Relaxed structures from a DFT study of these cases:
- dicarbonyl(methylcyclopentadienyl)(nitrosyl)molybdenum adsorbed on hydroxylated monoclinic ZrO2(-111), with 4.5 bridging OH per nm²
- the reaction Mo(MeCp)(CO)2(NO) → Mo(MeCp)(CO)(NO)* + CO (Mo(MeCp)(CO)2(NO) = dicarbonyl(methylcyclopentadienyl)(nitrosyl)molybdenum) on hydroxylated monoclinic ZrO2(-111), with 4.5 bridging OH per nm²
- the reaction O-H* + Mo(MeCp)(CO)2(NO) → O-Mo(CO)2(NO)* + MeCpH (Mo(MeCp)(CO)2(NO) = dicarbonyl(methylcyclopentadienyl)(nitrosyl)molybdenum) on hydroxylated monoclinic ZrO2(-111), with 4.5 bridging OH per nm²

They can include metastable forms and reference structures, such as a clean host or a free molecule. Learned potentials proposed many of the starting structures, and made any amorphous part.

A slab (C7H19MoNO80Zr36), relaxed in r2SCAN+rVV10 with the first 45 atoms held:
144
Lattice="11.9703 0 0 -4.9808 11.1149 0 0 0 32.5" pbc="T T F"
H 0.136 2.003 6.001
H 6.455 5.707 6.001
H 0.808 9.414 6
H 7.439 2.71 6.131
H 1.79 6.416 6.131
H -3.862 10.115 6.135
O -0.314 2.757 6.399
O 6.005 6.461 6.4
O 0.357 10.167 6.4
O 7.946 3.331 6.665
O 2.297 7.037 6.664
O -3.355 10.739 6.665
O 10.665 0.424 7.316
O 5.014 4.129 7.315
O -0.636 7.834 7.316
O 4.15 0.677 7.63
O 8.146 0.699 7.563
Zr 9.684 2.355 7.648
O -1.501 4.382 7.631
O 2.496 4.404 7.561
Zr 4.033 6.059 7.648
O -3.154 8.109 7.562
O 4.819 8.087 7.63
Zr -1.617 9.764 7.648
Zr 3.741 2.632 8.046
Zr -1.91 6.337 8.046
Zr 4.411 10.042 8.046
Zr 6.226 0.108 8.101
Zr 0.575 3.813 8.1
Zr 6.894 7.518 8.101
O 1.75 2.014 8.175
O 8.07 5.719 8.178
O 2.42 9.424 8.178
Zr 0.501 0.4 8.405
Zr 6.821 4.106 8.405
Zr 1.17 7.811 8.405
O 5.89 2.14 8.743
O 0.24 5.845 8.743
O 6.559 9.55 8.743
O -0.659 2.231 9.026
O 5.661 5.936 9.027
O 0.01 9.641 9.027
O 8.57 3.07 9.241
O 2.919 6.775 9.241
O -2.731 10.48 9.24
O 3.789 2.996 9.994
O -1.848 6.72 9.992
O 4.465 10.418 9.981
O 6.674 0.2 10.311
O 1.033 3.892 10.331
O 7.358 7.599 10.313
O 0.25 0.315 10.544
O 6.561 4.018 10.543
O 0.908 7.723 10.544
Zr 5.556 2.033 10.846
Zr 6.231 9.436 10.838
Zr -0.097 5.742 10.87
O 4.243 0.462 11.046
O -1.4 4.172 11.031
O 4.921 7.876 11.031
Zr -0.28 2.335 11.172
Zr 6.04 6.039 11.166
Zr 0.396 9.743 11.16
Zr 8.619 3.559 11.257
Zr 2.97 7.255 11.251
Zr -2.681 10.958 11.279
O 9.734 1.738 11.393
O 4.083 5.424 11.399
O -1.553 9.14 11.442
Zr 8.425 0.171 11.569
Zr 2.772 3.856 11.597
Zr -2.86 7.556 11.587
O 1.776 1.851 11.917
O 8.105 5.582 11.883
O 2.462 9.284 11.854
O 7.298 2 12.11
O 1.655 5.698 12.11
O -4.004 9.394 12.103
O 4.548 2.898 12.45
O 5.236 10.367 12.407
O -1.106 6.604 12.476
O -0.247 2.77 13.207
O 6.074 6.456 13.184
O 0.473 10.244 13.183
O 8.976 3.655 13.393
O 3.343 7.365 13.386
O -2.372 11.043 13.486
O 8.1 0.042 13.663
O 2.427 3.744 13.697
O -3.185 7.455 13.695
Zr 7.828 5.473 14.025
Zr 2.223 9.175 14.007
Zr 1.492 1.759 14.066
O 0.908 7.596 14.205
Zr 7.787 2.088 14.323
O 6.587 3.878 14.327
Zr 2.078 5.786 14.316
Zr -3.586 9.425 14.314
Zr 4.582 3.263 14.392
Zr 5.238 10.661 14.355
O 0.285 0.128 14.519
Zr -1.066 7.014 14.461
O 6.36 8.836 14.571
O 5.847 1.492 14.827
O 9.823 1.52 14.783
Zr -1.359 3.561 14.789
O 0.162 5.197 14.795
O 4.17 5.209 14.81
Zr 4.95 7.239 14.759
Zr -0.566 11.004 14.759
O -1.562 9.073 14.931
O 3.306 1.738 15.102
O -2.337 5.47 15.101
O 3.969 9.193 15.154
O 1.14 9.929 15.687
O 0.368 2.623 15.779
O 6.747 6.357 15.751
O 8.681 3.149 16.039
O 2.941 6.845 16.011
H 7.311 7.063 16.111
H 0.881 3.238 16.313
H 8.23 3.911 16.422
H 2.455 7.578 16.406
H 1.54 10.38 16.434
O -3.846 8.963 16.452
H 7.206 9.197 16.626
O -0.551 7.107 16.929
O -0.814 11.107 17.098
C -1.362 7.803 17.427
N -1.57 10.303 17.625
H 5.933 7.301 17.974
H 5.579 9.041 18.117
Mo -2.63 9.005 18.196
C 5.91 8.15 18.659
H 8.132 6.322 19.226
C 7.23 8.352 19.325
H 5.142 7.941 19.408
C 8.212 7.353 19.537
C -4.263 9.565 19.882
H 7.181 10.508 19.888
C -2.661 7.94 20.249
C -2.975 9.312 20.451
H -1.788 7.422 20.61
H -2.359 10.034 20.965

A slab (C7H19MoNO80Zr36), relaxed in r2SCAN+rVV10 with the first 45 atoms held:
144
Lattice="11.9703 0 0 -4.9808 11.1149 0 0 0 32.5" pbc="T T F"
H 0.136 2.003 6.001
H 6.455 5.707 6.001
H 0.808 9.414 6
H 7.439 2.71 6.131
H 1.79 6.416 6.131
H -3.862 10.115 6.135
O -0.314 2.757 6.399
O 6.005 6.461 6.4
O 0.357 10.167 6.4
O 7.946 3.331 6.665
O 2.297 7.037 6.664
O -3.355 10.739 6.665
O 10.665 0.424 7.316
O 5.014 4.129 7.315
O -0.636 7.834 7.316
O 4.15 0.677 7.63
O 8.146 0.699 7.563
Zr 9.684 2.355 7.648
O -1.501 4.382 7.631
O 2.496 4.404 7.561
Zr 4.033 6.059 7.648
O -3.154 8.109 7.562
O 4.819 8.087 7.63
Zr -1.617 9.764 7.648
Zr 3.741 2.632 8.046
Zr -1.91 6.337 8.046
Zr 4.411 10.042 8.046
Zr 6.226 0.108 8.101
Zr 0.575 3.813 8.1
Zr 6.894 7.518 8.101
O 1.75 2.014 8.175
O 8.07 5.719 8.178
O 2.42 9.424 8.178
Zr 0.501 0.4 8.405
Zr 6.821 4.106 8.405
Zr 1.17 7.811 8.405
O 5.89 2.14 8.743
O 0.24 5.845 8.743
O 6.559 9.55 8.743
O -0.659 2.231 9.026
O 5.661 5.936 9.027
O 0.01 9.641 9.027
O 8.57 3.07 9.241
O 2.919 6.775 9.241
O -2.731 10.48 9.24
O 3.789 2.996 9.994
O -1.848 6.72 9.992
O 4.465 10.418 9.98
O 6.674 0.2 10.311
O 1.033 3.892 10.331
O 7.358 7.599 10.313
O 0.25 0.315 10.544
O 6.561 4.018 10.543
O 0.908 7.723 10.544
Zr 5.556 2.033 10.846
Zr 6.231 9.436 10.838
Zr -0.097 5.743 10.87
O 4.243 0.462 11.047
O -1.4 4.172 11.031
O 4.921 7.876 11.031
Zr -0.28 2.335 11.172
Zr 6.04 6.039 11.166
Zr 0.396 9.743 11.16
Zr 8.619 3.559 11.257
Zr 2.97 7.255 11.251
Zr -2.681 10.958 11.28
O 9.734 1.738 11.393
O 4.083 5.424 11.399
O -1.553 9.14 11.442
Zr 8.425 0.171 11.569
Zr 2.772 3.856 11.598
Zr -2.86 7.556 11.587
O 1.775 1.851 11.917
O 8.105 5.582 11.883
O 2.462 9.284 11.854
O 7.298 2 12.11
O 1.655 5.698 12.11
O -4.004 9.394 12.103
O 4.548 2.898 12.45
O 5.236 10.367 12.407
O -1.105 6.604 12.476
O -0.247 2.77 13.208
O 6.074 6.456 13.184
O 0.474 10.244 13.183
O 8.976 3.655 13.393
O 3.343 7.365 13.386
O -2.372 11.043 13.486
O 8.1 0.042 13.663
O 2.426 3.744 13.697
O -3.185 7.454 13.694
Zr 7.828 5.473 14.025
Zr 2.223 9.175 14.007
Zr 1.492 1.759 14.066
O 0.908 7.596 14.207
Zr 7.787 2.088 14.324
O 6.587 3.878 14.328
Zr 2.078 5.786 14.316
Zr -3.586 9.424 14.314
Zr 4.581 3.263 14.392
Zr 5.238 10.662 14.355
O 0.285 0.128 14.52
Zr -1.066 7.015 14.462
O 6.36 8.836 14.57
O 5.846 1.492 14.826
O 9.823 1.52 14.784
Zr -1.359 3.561 14.79
O 0.163 5.198 14.797
O 4.17 5.209 14.81
Zr 4.949 7.239 14.759
Zr -0.566 11.004 14.759
O -1.562 9.072 14.932
O 3.306 1.739 15.102
O -2.337 5.47 15.101
O 3.969 9.194 15.154
O 1.14 9.93 15.686
O 0.368 2.623 15.779
O 6.747 6.357 15.751
O 8.681 3.149 16.039
O 2.944 6.845 16.011
H 7.31 7.062 16.113
H 0.88 3.236 16.315
H 8.231 3.911 16.423
H 2.458 7.578 16.408
H 1.537 10.377 16.438
O -3.848 8.96 16.451
H 7.205 9.196 16.624
O -0.557 7.109 16.935
O -0.81 11.11 17.097
C -1.366 7.807 17.434
N -1.57 10.308 17.622
H 5.94 7.26 17.999
H 5.578 9.002 18.08
Mo -2.634 9.016 18.195
C 5.908 8.132 18.654
H 8.144 6.339 19.274
C 7.223 8.362 19.324
H 5.135 7.947 19.405
C 8.212 7.378 19.563
H 7.15 10.529 19.839
C -4.285 9.592 19.857
C -2.671 7.989 20.268
C -3 9.362 20.44
H -1.796 7.486 20.648
H -2.394 10.101 20.943

A slab (C2H11MoNO81Zr36), relaxed in r2SCAN+rVV10 with the first 45 atoms held:
132
Lattice="11.9703 0 0 -4.9808 11.1149 0 0 0 32.5" pbc="T T F"
H 0.136 2.003 6.001
H 6.455 5.707 6.001
H 0.808 9.414 6
H 7.439 2.71 6.131
H 1.79 6.416 6.131
H -3.862 10.115 6.135
O -0.314 2.757 6.399
O 6.005 6.461 6.4
O 0.357 10.167 6.4
O 7.946 3.331 6.665
O 2.297 7.037 6.664
O -3.355 10.739 6.665
O 10.665 0.424 7.316
O 5.014 4.129 7.315
O -0.636 7.834 7.316
O 4.15 0.677 7.63
O 8.146 0.699 7.563
Zr 9.684 2.355 7.648
O -1.501 4.382 7.631
O 2.496 4.404 7.561
Zr 4.033 6.059 7.648
O -3.154 8.109 7.562
O 4.819 8.087 7.63
Zr -1.617 9.764 7.648
Zr 3.741 2.632 8.046
Zr -1.91 6.337 8.046
Zr 4.411 10.042 8.046
Zr 6.226 0.108 8.101
Zr 0.575 3.813 8.1
Zr 6.894 7.518 8.101
O 1.75 2.014 8.175
O 8.07 5.719 8.178
O 2.42 9.424 8.178
Zr 0.501 0.4 8.405
Zr 6.821 4.106 8.405
Zr 1.17 7.811 8.405
O 5.89 2.14 8.743
O 0.24 5.845 8.743
O 6.559 9.55 8.743
O -0.659 2.231 9.026
O 5.661 5.936 9.027
O 0.01 9.641 9.027
O 8.57 3.07 9.241
O 2.919 6.775 9.241
O -2.731 10.48 9.24
O 3.787 2.99 10
O -1.844 6.72 9.989
O 4.456 10.425 9.976
O 6.672 0.202 10.309
O 1.041 3.883 10.336
O 7.346 7.587 10.302
O 0.249 0.325 10.541
O 6.563 4.021 10.546
O 0.912 7.719 10.541
Zr 5.553 2.032 10.847
Zr 6.226 9.44 10.839
Zr -0.086 5.732 10.855
O -1.395 4.174 11.028
O 4.918 7.875 11.045
O 4.245 0.459 11.061
Zr 0.4 9.738 11.136
Zr -0.28 2.332 11.182
Zr 6.04 6.037 11.17
Zr 8.62 3.572 11.258
Zr 2.972 7.251 11.256
Zr -2.688 10.943 11.29
O 9.732 1.752 11.397
O 4.077 5.418 11.398
O -1.54 9.134 11.44
Zr 8.425 0.18 11.568
Zr 2.774 3.849 11.613
Zr -2.876 7.571 11.572
O 1.782 1.832 11.944
O 8.111 5.596 11.889
O 2.453 9.284 11.865
O -4.006 9.392 12.045
O 7.299 2.009 12.11
O 1.653 5.692 12.123
O 5.221 10.397 12.393
O 4.552 2.895 12.464
O -1.088 6.602 12.454
O -0.237 2.785 13.217
O 6.071 6.426 13.187
O 0.461 10.237 13.17
O 8.978 3.678 13.395
O 3.336 7.363 13.391
O -2.363 10.984 13.525
O 8.087 0.046 13.667
O 2.43 3.73 13.72
O -3.134 7.489 13.678
Zr 7.818 5.499 14.041
Zr 2.233 9.173 14.018
Zr 1.499 1.742 14.085
Zr 7.799 2.11 14.318
Zr 2.102 5.786 14.331
O 0.918 7.609 14.255
Zr 5.218 10.667 14.35
Zr 4.585 3.262 14.407
O 6.594 3.89 14.362
Zr -1.05 6.982 14.398
O 6.309 8.827 14.41
Zr -3.684 9.405 14.404
O 0.252 0.141 14.494
Zr -0.531 11.015 14.699
O 5.848 1.493 14.798
O 9.817 1.537 14.751
Zr -1.356 3.563 14.8
O 0.16 5.235 14.828
O 4.178 5.208 14.782
Zr 4.954 7.246 14.778
O 3.322 1.706 15.14
O -2.323 5.49 15.107
O -1.449 9.048 15.112
O 3.961 9.199 15.161
O 6.754 6.432 15.733
O 1.151 10.009 15.701
O 0.371 2.621 15.767
O 8.71 3.155 16.036
O 2.986 6.831 16.007
H 7.273 7.15 16.15
O -3.728 8.861 16.317
H 0.861 3.108 16.436
H 1.644 10.511 16.356
H 8.269 3.9 16.462
H 2.516 7.519 16.491
Mo -1.991 9.091 17.207
C -0.312 8.151 17.678
C -0.887 10.632 17.686
O 0.648 7.559 17.93
O 4.698 0.467 17.974
N -2.476 9.053 18.962
O -2.734 9.03 20.099
